Relaxed crystal structures

ZrHg3 (Pm-3m), relaxed in PBE:
{"group": "Pm-3m", "cell": {"a": 4.447}, "sites": [["Zr", "1a", 0, 0, 0], ["Hg", "3c", 0, 0.5, 0.5]]}

Ni3Si (Pm-3m), relaxed in PBE:
{"group": "Pm-3m", "cell": {"a": 3.506}, "sites": [["Si", "1a", 0, 0, 0], ["Ni", "3c", 0, 0.5, 0.5]]}

Ni3Ge (Pm-3m), relaxed in PBE:
{"group": "Pm-3m", "cell": {"a": 3.578}, "sites": [["Ge", "1a", 0, 0, 0], ["Ni", "3c", 0, 0.5, 0.5]]}

VCo3 (Pm-3m), relaxed in PBE:
{"group": "Pm-3m", "cell": {"a": 3.512}, "sites": [["V", "1a", 0, 0, 0], ["Co", "3c", 0, 0.5, 0.5]]}

Co (Fm-3m), no spin, relaxed in PBE:
{"group": "Fm-3m", "cell": {"a": 3.454}, "sites": [["Co", "4a", 0, 0, 0]]}

TaCo3 (Pm-3m), relaxed in PBE:
{"group": "Pm-3m", "cell": {"a": 3.635}, "sites": [["Ta", "1a", 0, 0, 0], ["Co", "3c", 0, 0.5, 0.5]]}

Ni3Be (Pm-3m), relaxed in PBE:
{"group": "Pm-3m", "cell": {"a": 3.435}, "sites": [["Be", "1a", 0, 0, 0], ["Ni", "3c", 0, 0.5, 0.5]]}

Ni3Be (Pm-3m), no spin, relaxed in PBE:
{"group": "Pm-3m", "cell": {"a": 3.43}, "sites": [["Be", "1a", 0, 0, 0], ["Ni", "3c", 0, 0.5, 0.5]]}

WCo3 (Pm-3m), relaxed in PBE:
{"group": "Pm-3m", "cell": {"a": 3.595}, "sites": [["W", "1a", 0, 0, 0], ["Co", "3c", 0, 0.5, 0.5]]}

Ni3As (Pm-3m), relaxed in PBE:
{"group": "Pm-3m", "cell": {"a": 3.596}, "sites": [["As", "1a", 0, 0, 0], ["Ni", "3c", 0, 0.5, 0.5]]}

VZn3 (Pm-3m), relaxed in PBE:
{"group": "Pm-3m", "cell": {"a": 3.824}, "sites": [["V", "1a", 0, 0, 0], ["Zn", "3c", 0, 0.5, 0.5]]}

TiNi3 (Pm-3m), relaxed in PBE:
{"group": "Pm-3m", "cell": {"a": 3.611}, "sites": [["Ti", "1a", 0, 0, 0], ["Ni", "3c", 0, 0.5, 0.5]]}
